Relaxed structures: LuAlC

In LuAlC, a fraction x of the Al atoms was replaced by Ga. Every composition used one cell of 12 atoms with 4 of these sites, and the atoms and the lattice relaxed.

LuAlC (P21/m), relaxed in r2SCAN (our DFT code):
{"group": "P2_1/m", "cell": {"a": 3.334, "b": 4.887, "c": 5.887, "beta": 106.44}, "sites": [["Al", "2e", 0.4315, 0.25, 0.8628], ["C", "2e", 0.1742, 0.75, 0.3486], ["Lu", "2e", 0.1764, 0.25, 0.3527]]}

LuAlC (P21/m), relaxed in PBEsol (our DFT code):
{"group": "P2_1/m", "cell": {"a": 3.319, "b": 4.848, "c": 5.831, "beta": 106.53}, "sites": [["Al", "2e", 0.4316, 0.25, 0.8632], ["C", "2e", 0.1757, 0.75, 0.3516], ["Lu", "2e", 0.1758, 0.25, 0.3515]]}

LuAlC (P21/m), relaxed in SG4 (VASP):
{"group": "P2_1/m", "cell": {"a": 3.324, "b": 4.853, "c": 5.829, "beta": 106.56}, "sites": [["Al", "2e", 0.4314, 0.25, 0.8628], ["C", "2e", 0.1754, 0.75, 0.3511], ["Lu", "2e", 0.175, 0.25, 0.35]]}

LuAlC (P21/m), relaxed in HSE06 (our DFT code):
{"group": "P2_1/m", "cell": {"a": 3.338, "b": 4.909, "c": 5.909, "beta": 106.4}, "sites": [["Al", "2e", 0.431, 0.25, 0.8619], ["C", "2e", 0.174, 0.75, 0.3482], ["Lu", "2e", 0.1767, 0.25, 0.3533]]}

Lu4Al3GaC4 (Cm), relaxed in PBEsol (our DFT code) (doubtful: two programs disagree under PBEsol):
{"group": "Cm", "cell": {"a": 6.653, "b": 9.684, "c": 5.79, "beta": 106.71}, "sites": [["Al", "2a", 0.3409, 0, 0.8624], ["Al", "4b", 0.4089, 0.2491, 0.1357], ["C", "2a", 0.0349, 0.5, 0.6455], ["C", "2a", 0.0378, 0, 0.6452], ["C", "4b", 0.2123, 0.2503, 0.3494], ["Ga", "2a", 0.343, 0.5, 0.8734], ["Lu", "2a", 0.2117, 0, 0.3489], ["Lu", "2a", 0.2138, 0.5, 0.3534], ["Lu", "4b", 0.0376, 0.2501, 0.6505]]}

Lu4Al3GaC4 (Cm), relaxed in HSE06 (our DFT code):
{"group": "Cm", "cell": {"a": 6.694, "b": 9.81, "c": 5.875, "beta": 106.56}, "sites": [["Al", "2a", 0.3405, 0, 0.8608], ["Al", "4b", 0.4093, 0.2488, 0.1371], ["C", "2a", 0.035, 0.5, 0.6483], ["C", "2a", 0.0391, 0, 0.648], ["C", "4b", 0.2115, 0.2503, 0.3459], ["Ga", "2a", 0.3428, 0.5, 0.8727], ["Lu", "2a", 0.2123, 0, 0.351], ["Lu", "2a", 0.2144, 0.5, 0.3561], ["Lu", "4b", 0.0372, 0.2501, 0.6485]]}

Lu2AlGaC2 (Pm), relaxed in r2SCAN (our DFT code) (doubtful: two programs disagree under PBEsol):
{"group": "Pm", "cell": {"a": 3.352, "b": 4.874, "c": 5.801, "beta": 106.79}, "sites": [["Al", "1b", 0.4324, 0.5, 0.8651], ["C", "1a", 0.1776, 0, 0.3552], ["C", "1b", 0.8281, 0.5, 0.6564], ["Ga", "1a", 0.5638, 0, 0.1273], ["Lu", "1a", 0.8238, 0, 0.6477], ["Lu", "1b", 0.1742, 0.5, 0.3484]]}

Lu2AlGaC2 (Pm), relaxed in PBEsol (our DFT code) (doubtful: two programs disagree under PBEsol):
{"group": "Pm", "cell": {"a": 3.336, "b": 4.833, "c": 5.744, "beta": 106.88}, "sites": [["Al", "1b", 0.4325, 0.5, 0.8652], ["C", "1a", 0.1785, 0, 0.357], ["C", "1b", 0.8264, 0.5, 0.6528], ["Ga", "1a", 0.564, 0, 0.1279], ["Lu", "1a", 0.8249, 0, 0.6497], ["Lu", "1b", 0.1737, 0.5, 0.3474]]}

Lu2AlGaC2 (started in Pm), relaxed in SG4 (VASP):
{"group": "Amm2", "cell": {"a": 4.84, "b": 3.341, "c": 10.993}, "sites": [["Al", "2a", 0, 0, 0.4322], ["C", "2a", 0, 0, 0.8265], ["C", "2b", 0.5, 0, 0.1781], ["Ga", "2b", 0.5, 0, 0.5643], ["Lu", "2a", 0, 0, 0.1729], ["Lu", "2b", 0.5, 0, 0.8255]]}

Lu2AlGaC2 (Pm), relaxed in HSE06 (our DFT code):
{"group": "Pm", "cell": {"a": 3.358, "b": 4.896, "c": 5.837, "beta": 106.72}, "sites": [["Al", "1a", 0.4319, 0, 0.8636], ["C", "1a", 0.8283, 0, 0.6564], ["C", "1b", 0.1773, 0.5, 0.3548], ["Ga", "1b", 0.5644, 0.5, 0.1291], ["Lu", "1a", 0.1747, 0, 0.3494], ["Lu", "1b", 0.8233, 0.5, 0.6467]]}

Lu4AlGa3C4 (Cm), relaxed in PBEsol (our DFT code) (doubtful: two programs disagree under PBEsol):
{"group": "Cm", "cell": {"a": 6.683, "b": 9.679, "c": 5.71, "beta": 107.02}, "sites": [["Al", "2a", 0.1585, 0.5, 0.136], ["C", "2a", 0.4611, 0.5, 0.3504], ["C", "2a", 0.4641, 0, 0.3508], ["C", "4b", 0.2862, 0.2498, 0.6448], ["Ga", "2a", 0.1568, 0, 0.1248], ["Ga", "4b", 0.0932, 0.2529, 0.8727], ["Lu", "2a", 0.2864, 0, 0.6503], ["Lu", "2a", 0.2901, 0.5, 0.6551], ["Lu", "4b", 0.4622, 0.2498, 0.3488]]}

Lu4AlGa3C4 (Cm), relaxed in HSE06 (our DFT code):
{"group": "Cm", "cell": {"a": 6.729, "b": 9.805, "c": 5.809, "beta": 106.84}, "sites": [["Al", "2a", 0.159, 0.5, 0.1379], ["C", "2a", 0.4598, 0.5, 0.3474], ["C", "2a", 0.4639, 0, 0.3476], ["C", "4b", 0.2868, 0.2498, 0.6473], ["Ga", "2a", 0.157, 0, 0.1257], ["Ga", "4b", 0.0928, 0.2528, 0.8715], ["Lu", "2a", 0.2857, 0, 0.647], ["Lu", "2a", 0.2892, 0.5, 0.6525], ["Lu", "4b", 0.463, 0.2499, 0.3521]]}

LuGaC (P21/m), relaxed in r2SCAN (our DFT code) (doubtful: two programs disagree under PBEsol):
{"group": "P2_1/m", "cell": {"a": 3.367, "b": 4.888, "c": 5.726, "beta": 107.09}, "sites": [["C", "2e", 0.1756, 0.25, 0.351], ["Ga", "2e", 0.4371, 0.75, 0.8745], ["Lu", "2e", 0.1745, 0.75, 0.3489]]}

LuGaC (P21/m), relaxed in PBEsol (our DFT code) (doubtful: two programs disagree under PBEsol):
{"group": "P2_1/m", "cell": {"a": 3.349, "b": 4.842, "c": 5.671, "beta": 107.16}, "sites": [["C", "2e", 0.1767, 0.25, 0.3535], ["Ga", "2e", 0.4367, 0.75, 0.8735], ["Lu", "2e", 0.1734, 0.75, 0.3469]]}

LuGaC (P21/m), relaxed in SG4 (VASP):
{"group": "P2_1/m", "cell": {"a": 3.352, "b": 4.846, "c": 5.676, "beta": 107.17}, "sites": [["C", "2e", 0.1765, 0.25, 0.353], ["Ga", "2e", 0.4361, 0.75, 0.8723], ["Lu", "2e", 0.1727, 0.75, 0.3454]]}

LuGaC (P21/m), relaxed in HSE06 (our DFT code):
{"group": "P2_1/m", "cell": {"a": 3.373, "b": 4.907, "c": 5.776, "beta": 106.97}, "sites": [["C", "2e", 0.1755, 0.25, 0.3507], ["Ga", "2e", 0.436, 0.75, 0.8723], ["Lu", "2e", 0.1752, 0.75, 0.3505]]}
